Relaxed crystal structures

Li7Si2B3O12 (P-4), relaxed in r2SCAN:
{"group": "P-4", "cell": {"a": 4.239, "c": 11.126}, "sites": [["B", "1a", 0, 0, 0], ["B", "2g", 0, 0.5, 0.1443], ["Si", "2f", 0.5, 0.5, 0.3127], ["Li", "1c", 0.5, 0.5, 0], ["Li", "2g", 0, 0.5, 0.8627], ["Li", "2e", 0, 0, 0.3108], ["Li", "2g", 0, 0.5, 0.4959], ["O", "4h", 0.1579, 0.2542, 0.0707], ["O", "4h", 0.2448, 0.6717, 0.2162], ["O", "4h", 0.7082, 0.7417, 0.3883]]}

Li7B4AsO12 (P2), relaxed in r2SCAN:
{"group": "P2", "cell": {"a": 4.337, "b": 10.725, "c": 4.258, "beta": 91.21}, "sites": [["B", "1a", 0, 0, 0], ["B", "1b", 0, 0.1427, 0.5], ["B", "1c", 0.5, 0.8533, 0], ["B", "1d", 0.5, 0.6987, 0.5], ["As", "1d", 0.5, 0.3255, 0.5], ["Li", "1d", 0.5, -0.0485, 0.5], ["Li", "1c", 0.5, 0.1045, 0], ["Li", "1b", 0, 0.8067, 0.5], ["Li", "1a", 0, 0.3094, 0], ["Li", "1a", 0, 0.7011, 0], ["Li", "1b", 0, 0.5282, 0.5], ["Li", "1c", 0.5, 0.5481, 0], ["O", "2e", 0.1544, 0.0797, 0.2568], ["O", "2e", 0.2494, 0.9349, 0.8489], ["O", "2e", 0.2439, 0.226, 0.6844], ["O", "2e", 0.6575, 0.7899, 0.7474], ["O", "2e", 0.7167, 0.4056, 0.7552], ["O", "2e", 0.7259, 0.6343, 0.3238]]}
